Relaxed structures from a DFT study of cyclo[C(CCH)CCHCHCH] adsorbed on Ir(211)

They can include metastable forms and reference structures, such as a clean host or a free molecule. Learned potentials proposed many of the starting structures, and made any amorphous part.

A slab (C7H4Ir72), relaxed in rev-vdW-DF2 with the first 36 atoms held:
83
Lattice="10.5678 0 0 -2.1136 10.3543 0 0 0 25" pbc="T T F"
Ir 9.511 0.863 6
Ir 7.397 2.589 6
Ir 5.284 4.314 6
Ir 3.17 6.04 6
Ir 1.057 7.766 6
Ir -1.057 9.492 6
Ir 3.523 0 6.788
Ir 1.409 1.726 6.788
Ir -0.705 3.451 6.788
Ir 7.75 5.177 6.788
Ir 5.636 6.903 6.788
Ir 3.523 8.629 6.788
Ir 5.988 0.863 7.575
Ir 3.875 2.589 7.575
Ir 1.761 4.314 7.575
Ir -0.352 6.04 7.575
Ir 8.102 7.766 7.575
Ir 5.988 9.492 7.575
Ir 0 0 8.363
Ir 8.454 1.726 8.363
Ir 6.341 3.451 8.363
Ir 4.227 5.177 8.363
Ir 2.114 6.903 8.363
Ir 0 8.629 8.363
Ir 2.466 0.863 9.151
Ir 0.352 2.589 9.151
Ir 8.806 4.314 9.151
Ir 6.693 6.04 9.151
Ir 4.579 7.766 9.151
Ir 2.466 9.492 9.151
Ir 7.045 0 9.938
Ir 4.932 1.726 9.938
Ir 2.818 3.451 9.938
Ir 0.705 5.177 9.938
Ir -1.409 6.903 9.938
Ir 7.045 8.629 9.938
Ir 9.508 0.859 10.698
Ir 7.379 2.569 10.737
Ir 5.266 4.302 10.726
Ir 3.159 6.021 10.72
Ir 1.032 7.754 10.7
Ir -1.06 9.501 10.691
Ir 1.389 1.705 11.46
Ir 9.843 3.426 11.455
Ir 7.734 5.159 11.473
Ir 5.627 6.891 11.477
Ir 3.501 8.599 11.475
Ir 1.391 10.328 11.457
Ir -0.349 6.037 12.244
Ir 8.109 7.786 12.236
Ir 5.987 9.492 12.244
Ir 5.989 0.872 12.266
Ir 3.888 2.59 12.252
Ir 1.769 4.295 12.254
Ir 8.458 1.717 13.144
Ir 2.066 6.957 13.129
Ir -0.019 8.64 13.13
Ir 8.439 10.342 13.126
Ir 6.357 3.435 13.174
Ir 4.208 5.163 13.15
Ir 2.437 0.807 13.772
Ir 0.303 2.58 13.793
Ir 8.85 4.3 13.787
Ir 2.446 9.509 13.794
Ir 6.763 6.048 13.867
Ir 4.562 7.768 13.908
Ir 2.691 3.256 14.523
Ir 0.722 5.151 14.514
Ir 9.143 6.86 14.49
Ir 7.007 8.575 14.496
Ir 4.892 10.283 14.499
Ir 4.839 1.622 14.571
C 3.666 6.3 15.049
C 5.781 4.867 15.138
C 2.213 6.486 15.168
C 4.37 5.113 15.454
C 6.115 3.553 15.655
H 7.13 3.228 15.879
H 1.881 7.243 15.894
C 3.817 3.939 16.171
C 4.939 2.964 16.281
H 3.139 4.087 17.019
H 5.03 2.313 17.156

A slab (C7H4Ir72), relaxed in rev-vdW-DF2 with the first 36 atoms held:
83
Lattice="10.5678 0 0 -2.1136 10.3543 0 0 0 25" pbc="T T F"
Ir 9.511 0.863 6
Ir 7.397 2.589 6
Ir 5.284 4.314 6
Ir 3.17 6.04 6
Ir 1.057 7.766 6
Ir -1.057 9.492 6
Ir 3.523 0 6.788
Ir 1.409 1.726 6.788
Ir -0.705 3.451 6.788
Ir 7.75 5.177 6.788
Ir 5.636 6.903 6.788
Ir 3.523 8.629 6.788
Ir 5.988 0.863 7.575
Ir 3.875 2.589 7.575
Ir 1.761 4.314 7.575
Ir -0.352 6.04 7.575
Ir 8.102 7.766 7.575
Ir 5.988 9.492 7.575
Ir 0 0 8.363
Ir 8.454 1.726 8.363
Ir 6.341 3.451 8.363
Ir 4.227 5.177 8.363
Ir 2.114 6.903 8.363
Ir 0 8.629 8.363
Ir 2.466 0.863 9.151
Ir 0.352 2.589 9.151
Ir 8.806 4.314 9.151
Ir 6.693 6.04 9.151
Ir 4.579 7.766 9.151
Ir 2.466 9.492 9.151
Ir 7.045 0 9.938
Ir 4.932 1.726 9.938
Ir 2.818 3.451 9.938
Ir 0.705 5.177 9.938
Ir -1.409 6.903 9.938
Ir 7.045 8.629 9.938
Ir 9.486 0.851 10.7
Ir 7.394 2.598 10.691
Ir 5.282 4.31 10.698
Ir 3.152 6.02 10.737
Ir 1.039 7.753 10.726
Ir -1.068 9.473 10.72
Ir 1.388 1.696 11.475
Ir 9.846 3.425 11.456
Ir 7.73 5.156 11.46
Ir 5.617 6.877 11.455
Ir 3.507 8.61 11.473
Ir 1.4 10.342 11.477
Ir 5.996 0.882 12.236
Ir 3.874 2.589 12.244
Ir 5.992 9.488 12.245
Ir 1.762 4.323 12.266
Ir -0.339 6.041 12.252
Ir 8.11 7.746 12.254
Ir 10.521 0.053 13.129
Ir 8.436 1.737 13.13
Ir 6.326 3.439 13.126
Ir 4.231 5.167 13.144
Ir -0.019 8.614 13.15
Ir 2.131 6.886 13.174
Ir 0.332 2.605 13.793
Ir 8.778 4.258 13.772
Ir 6.644 6.031 13.793
Ir 4.624 7.751 13.787
Ir 2.45 0.864 13.908
Ir 2.537 9.498 13.866
Ir 4.894 1.671 14.496
Ir 2.78 3.38 14.499
Ir 9.032 6.707 14.523
Ir 7.064 8.602 14.514
Ir 4.917 10.311 14.49
Ir 0.612 5.071 14.571
C -0.558 9.748 15.048
C 1.556 8.315 15.136
C -2.011 9.936 15.167
C 0.146 8.562 15.454
C 1.89 7 15.651
H 10.339 0.337 15.896
H 2.905 6.677 15.879
C -0.408 7.388 16.171
C 0.714 6.412 16.28
H -1.085 7.536 17.019
H 0.807 5.763 17.156

A slab (C7H4Ir72), relaxed in rev-vdW-DF2 with the first 36 atoms held:
83
Lattice="10.5678 0 0 -2.1136 10.3543 0 0 0 25" pbc="T T F"
Ir 9.511 0.863 6
Ir 7.397 2.589 6
Ir 5.284 4.314 6
Ir 3.17 6.04 6
Ir 1.057 7.766 6
Ir -1.057 9.492 6
Ir 3.523 0 6.788
Ir 1.409 1.726 6.788
Ir -0.705 3.451 6.788
Ir 7.75 5.177 6.788
Ir 5.636 6.903 6.788
Ir 3.523 8.629 6.788
Ir 5.988 0.863 7.575
Ir 3.875 2.589 7.575
Ir 1.761 4.314 7.575
Ir -0.352 6.04 7.575
Ir 8.102 7.766 7.575
Ir 5.988 9.492 7.575
Ir 0 0 8.363
Ir 8.454 1.726 8.363
Ir 6.341 3.451 8.363
Ir 4.227 5.177 8.363
Ir 2.114 6.903 8.363
Ir 0 8.629 8.363
Ir 2.466 0.863 9.151
Ir 0.352 2.589 9.151
Ir 8.806 4.314 9.151
Ir 6.693 6.04 9.151
Ir 4.579 7.766 9.151
Ir 2.466 9.492 9.151
Ir 7.045 0 9.938
Ir 4.932 1.726 9.938
Ir 2.818 3.451 9.938
Ir 0.705 5.177 9.938
Ir -1.409 6.903 9.938
Ir 7.045 8.629 9.938
Ir 9.489 0.848 10.718
Ir 7.393 2.561 10.708
Ir 5.261 4.298 10.694
Ir 3.16 6.041 10.695
Ir 1.056 7.764 10.702
Ir -1.065 9.474 10.706
Ir 1.383 1.706 11.488
Ir 9.855 3.433 11.47
Ir 7.739 5.148 11.464
Ir 5.612 6.878 11.455
Ir 3.513 8.616 11.454
Ir 1.398 10.331 11.474
Ir 1.76 4.323 12.241
Ir -0.351 6.047 12.242
Ir 8.113 7.78 12.246
Ir 5.982 0.869 12.3
Ir 3.89 2.579 12.29
Ir 5.99 9.509 12.263
Ir 6.305 3.493 12.999
Ir 4.209 5.17 13.117
Ir -2.083 10.317 13.084
Ir 8.439 1.681 13.245
Ir 2.098 6.892 13.154
Ir 0.003 8.636 13.167
Ir 2.506 0.866 13.801
Ir 6.677 6.04 13.769
Ir 4.531 7.705 13.764
Ir 2.431 9.432 13.772
Ir 0.322 2.587 13.909
Ir 8.742 4.352 13.875
Ir 2.702 3.43 14.49
Ir 0.651 5.145 14.499
Ir 9.085 6.858 14.5
Ir 6.971 8.524 14.494
Ir 4.943 10.116 14.595
Ir 4.878 1.904 14.737
C 8.238 2.809 15.114
C 9.41 1.985 15.167
C 6.981 2.459 15.8
H 9.537 1.164 15.884
C 6.567 1.058 16.006
H 5.875 4.377 16.194
C 5.907 3.29 16.265
C 5.304 1.091 16.731
C 4.901 2.46 16.882
H 4.768 0.218 17.093
H 4.023 2.824 17.41

A slab (C7H4Ir72), relaxed in rev-vdW-DF2 with the first 36 atoms held:
83
Lattice="10.5678 0 0 -2.1136 10.3543 0 0 0 25" pbc="T T F"
Ir 9.511 0.863 6
Ir 7.397 2.589 6
Ir 5.284 4.314 6
Ir 3.17 6.04 6
Ir 1.057 7.766 6
Ir -1.057 9.492 6
Ir 3.523 0 6.788
Ir 1.409 1.726 6.788
Ir -0.705 3.451 6.788
Ir 7.75 5.177 6.788
Ir 5.636 6.903 6.788
Ir 3.523 8.629 6.788
Ir 5.988 0.863 7.575
Ir 3.875 2.589 7.575
Ir 1.761 4.314 7.575
Ir -0.352 6.04 7.575
Ir 8.102 7.766 7.575
Ir 5.988 9.492 7.575
Ir 0 0 8.363
Ir 8.454 1.726 8.363
Ir 6.341 3.451 8.363
Ir 4.227 5.177 8.363
Ir 2.114 6.903 8.363
Ir 0 8.629 8.363
Ir 2.466 0.863 9.151
Ir 0.352 2.589 9.151
Ir 8.806 4.314 9.151
Ir 6.693 6.04 9.151
Ir 4.579 7.766 9.151
Ir 2.466 9.492 9.151
Ir 7.045 0 9.938
Ir 4.932 1.726 9.938
Ir 2.818 3.451 9.938
Ir 0.705 5.177 9.938
Ir -1.409 6.903 9.938
Ir 7.045 8.629 9.938
Ir 9.495 0.85 10.714
Ir 7.389 2.579 10.713
Ir 5.271 4.299 10.714
Ir 3.154 6.025 10.719
Ir 1.051 7.742 10.72
Ir -1.072 9.475 10.706
Ir 1.385 1.704 11.457
Ir 9.846 3.432 11.453
Ir 7.728 5.156 11.464
Ir 5.608 6.878 11.457
Ir 3.508 8.603 11.465
Ir 1.4 10.322 11.48
Ir 5.982 0.873 12.242
Ir 3.874 2.608 12.252
Ir 1.763 4.343 12.259
Ir -0.355 6.04 12.278
Ir 8.119 7.76 12.269
Ir 5.991 9.479 12.254
Ir 4.232 5.178 13.12
Ir -0.038 8.657 13.059
Ir 8.45 10.351 13.135
Ir 8.441 1.722 13.173
Ir 6.332 3.464 13.157
Ir 2.095 6.882 13.263
Ir 2.455 0.868 13.78
Ir 0.318 2.538 13.772
Ir 8.77 4.267 13.767
Ir 6.672 6.053 13.774
Ir 4.605 7.764 13.877
Ir 2.438 9.504 13.884
Ir 7.06 0.026 14.495
Ir 4.862 1.705 14.504
Ir 2.733 3.376 14.497
Ir 7.026 8.596 14.508
Ir 0.634 5.016 14.566
Ir 9.084 6.883 14.588
C 2.089 7.776 15.136
C 3.4 8.23 15.435
C 0.145 6.415 15.918
C 0.967 7.613 16.025
H 3.705 8.551 16.439
C -1.006 6.628 16.775
C 0.412 8.46 17.021
H 8.916 5.841 17.163
H 0.794 9.441 17.301
C -0.785 7.892 17.449
H -1.467 8.33 18.177

A slab (C7H4Ir72), relaxed in rev-vdW-DF2 with the first 36 atoms held:
83
Lattice="10.5678 0 0 -2.1136 10.3543 0 0 0 25" pbc="T T F"
Ir 9.511 0.863 6
Ir 7.397 2.589 6
Ir 5.284 4.314 6
Ir 3.17 6.04 6
Ir 1.057 7.766 6
Ir -1.057 9.492 6
Ir 3.523 0 6.788
Ir 1.409 1.726 6.788
Ir -0.705 3.451 6.788
Ir 7.75 5.177 6.788
Ir 5.636 6.903 6.788
Ir 3.523 8.629 6.788
Ir 5.988 0.863 7.575
Ir 3.875 2.589 7.575
Ir 1.761 4.314 7.575
Ir -0.352 6.04 7.575
Ir 8.102 7.766 7.575
Ir 5.988 9.492 7.575
Ir 0 0 8.363
Ir 8.454 1.726 8.363
Ir 6.341 3.451 8.363
Ir 4.227 5.177 8.363
Ir 2.114 6.903 8.363
Ir 0 8.629 8.363
Ir 2.466 0.863 9.151
Ir 0.352 2.589 9.151
Ir 8.806 4.314 9.151
Ir 6.693 6.04 9.151
Ir 4.579 7.766 9.151
Ir 2.466 9.492 9.151
Ir 7.045 0 9.938
Ir 4.932 1.726 9.938
Ir 2.818 3.451 9.938
Ir 0.705 5.177 9.938
Ir -1.409 6.903 9.938
Ir 7.045 8.629 9.938
Ir 9.494 0.85 10.715
Ir 7.381 2.573 10.719
Ir 5.275 4.295 10.716
Ir 3.159 6.027 10.716
Ir 1.037 7.753 10.726
Ir -1.072 9.478 10.718
Ir 3.496 8.615 11.448
Ir 1.382 1.705 11.461
Ir 9.841 3.43 11.456
Ir 7.738 5.137 11.475
Ir 5.621 6.875 11.469
Ir 1.387 10.331 11.456
Ir 3.874 2.588 12.242
Ir 5.979 0.88 12.259
Ir 1.77 4.319 12.252
Ir -0.357 6.039 12.266
Ir 8.099 7.759 12.269
Ir 5.996 9.502 12.257
Ir 8.436 1.74 13.125
Ir 4.199 5.213 13.111
Ir 2.097 6.91 13.144
Ir 0 0.01 13.151
Ir 6.324 3.457 13.222
Ir -0.018 8.627 13.168
Ir 2.438 0.843 13.768
Ir 0.318 2.568 13.77
Ir 6.665 6.108 13.801
Ir 4.544 7.788 13.774
Ir 2.44 9.454 13.782
Ir 8.865 4.277 13.878
Ir 2.792 3.399 14.538
Ir 0.751 5.093 14.505
Ir 9.155 6.915 14.548
Ir 6.955 8.644 14.515
Ir 4.859 10.297 14.498
Ir 4.854 1.622 14.559
C 5.7 4.094 15.058
C 4.544 3.461 15.613
C 8.041 4.985 15.551
C 6.582 5.02 15.753
C 8.619 5.929 16.499
H 4.434 3.493 16.709
H -0.951 5.793 16.924
C 6.325 5.903 16.886
H 5.335 6.124 17.282
C 7.515 6.447 17.301
H 7.634 7.159 18.117
